Relaxed surfaces of Sc4As3S (Cmmm)

Miller indices refer to the conventional cell with roughly a = 7.7 Å, b = 10.8 Å, c = 3.8 Å. A slab's termination, or an adsorbate's site, needn't be the most stable one. Unless it was free, the lattice is the bulk crystal's, which may come from another functional.

A (010) slab (9 As, 3 S and 12 Sc atoms), relaxed in r2SCAN with the first 8 atoms held:
24
Lattice="3.8268 0 0 0 7.6626 0 0 0 28.4243" pbc="T T F"
Sc 1.913 0 12.862
As 0 1.916 12.861
Sc 1.913 3.831 12.859
As 0 5.747 12.861
S 1.913 0 15.565
Sc 0 1.919 15.565
As 1.913 3.831 15.565
Sc 0 5.743 15.565
As 0 1.931 7.36
As 0 5.732 7.36
Sc 1.913 0 7.555
Sc 1.913 3.831 7.606
Sc 0 1.909 10.146
Sc 0 5.753 10.146
As 1.913 0 10.174
S 1.913 3.831 10.17
Sc 1.913 0 18.265
As 0 1.911 18.256
Sc 1.913 3.831 18.265
As 0 5.752 18.256
Sc 0 1.896 20.836
Sc 0 5.767 20.836
S 1.913 3.831 21.009
As 1.913 0 21.145

A (201) slab (12 As, 4 S and 16 Sc atoms), relaxed in r2SCAN:
32
Lattice="7.6538 0 0 0.0085 7.6538 0 0 0 23.0277" pbc="T T F"
As 6.708 2.861 7.293
As 2.869 6.705 7.293
As 6.711 6.704 7.346
S 2.862 2.859 7.48
Sc 0.945 0.944 7.641
Sc 4.789 0.951 7.589
Sc 0.957 4.788 7.589
Sc 4.797 4.791 7.588
Sc 6.701 2.869 10.125
Sc 2.876 6.698 10.125
Sc 6.704 6.697 10.147
S 0.956 0.955 10.189
As 4.786 0.955 10.195
Sc 2.875 2.872 10.154
As 0.96 4.785 10.195
As 4.79 4.785 10.186
As 2.872 2.869 12.842
As 6.702 2.869 12.833
As 2.876 6.699 12.833
S 6.706 6.699 12.839
Sc 0.958 0.957 12.881
Sc 4.786 0.956 12.903
Sc 0.961 4.785 12.903
Sc 4.788 4.782 12.874
Sc 2.866 2.862 15.439
Sc 6.706 2.866 15.439
Sc 2.873 6.702 15.439
Sc 6.717 6.71 15.386
S 4.8 4.795 15.548
As 4.794 0.949 15.735
As 0.951 0.95 15.682
As 0.954 4.793 15.735
